Relaxed structures: Ca3PbSe4

The Ca and Pb atoms of Ca3PbSe4 were arranged in different patterns on the sites that they share. All patterns used one cell of 16 atoms with 8 of these sites, and the atoms and the lattice relaxed.

Ca3PbSe4 (P4/mmm), relaxed in HSE06 (VASP):
{"group": "P4/mmm", "cell": {"a": 4.252, "c": 12.029}, "sites": [["Ca", "1a", 0, 0, 0], ["Ca", "2h", 0.5, 0.5, 0.2481], ["Pb", "1b", 0, 0, 0.5], ["Se", "1c", 0.5, 0.5, 0], ["Se", "1d", 0.5, 0.5, 0.5], ["Se", "2g", 0, 0, 0.2454]]}

Ca3PbSe4 (I4/mmm), relaxed in PBEsol (GPAW):
{"group": "I4/mmm", "cell": {"a": 5.956, "c": 23.746}, "sites": [["Ca", "4c", 0, 0.5, 0], ["Ca", "4d", 0, 0.5, 0.25], ["Ca", "4e", 0, 0, 0.3765], ["Pb", "4e", 0, 0, 0.126], ["Se", "2a", 0, 0, 0], ["Se", "2b", 0, 0, 0.5], ["Se", "4e", 0, 0, 0.2539], ["Se", "8g", 0, 0.5, 0.1248]]}

Ca3PbSe4 (I4/mmm), relaxed in r2SCAN (VASP):
{"group": "I4/mmm", "cell": {"a": 6.023, "c": 24.028}, "sites": [["Ca", "4c", 0, 0.5, 0], ["Ca", "4d", 0, 0.5, 0.25], ["Ca", "4e", 0, 0, 0.3764], ["Pb", "4e", 0, 0, 0.1259], ["Se", "2a", 0, 0, 0], ["Se", "2b", 0, 0, 0.5], ["Se", "4e", 0, 0, 0.254], ["Se", "8g", 0, 0.5, 0.1247]]}

Ca3PbSe4 (Imma), relaxed in PBEsol (GPAW):
{"group": "Imma", "cell": {"a": 5.955, "b": 5.957, "c": 23.74}, "sites": [["Ca", "4e", 0, 0.25, 0.1871], ["Ca", "4e", 0, 0.25, 0.4363], ["Ca", "4e", 0, 0.25, 0.9394], ["Pb", "4e", 0, 0.25, 0.6872], ["Se", "4e", 0, 0.25, 0.0632], ["Se", "4e", 0, 0.25, 0.3117], ["Se", "4e", 0, 0.25, 0.5598], ["Se", "4e", 0, 0.25, 0.816]]}

Ca3PbSe4 (Imma), relaxed in r2SCAN (VASP):
{"group": "Imma", "cell": {"a": 6.021, "b": 6.024, "c": 24.022}, "sites": [["Ca", "4e", 0, 0.25, 0.187], ["Ca", "4e", 0, 0.25, 0.4364], ["Ca", "4e", 0, 0.25, 0.9393], ["Pb", "4e", 0, 0.25, 0.6871], ["Se", "4e", 0, 0.25, 0.0631], ["Se", "4e", 0, 0.25, 0.3117], ["Se", "4e", 0, 0.25, 0.5597], ["Se", "4e", 0, 0.25, 0.8163]]}
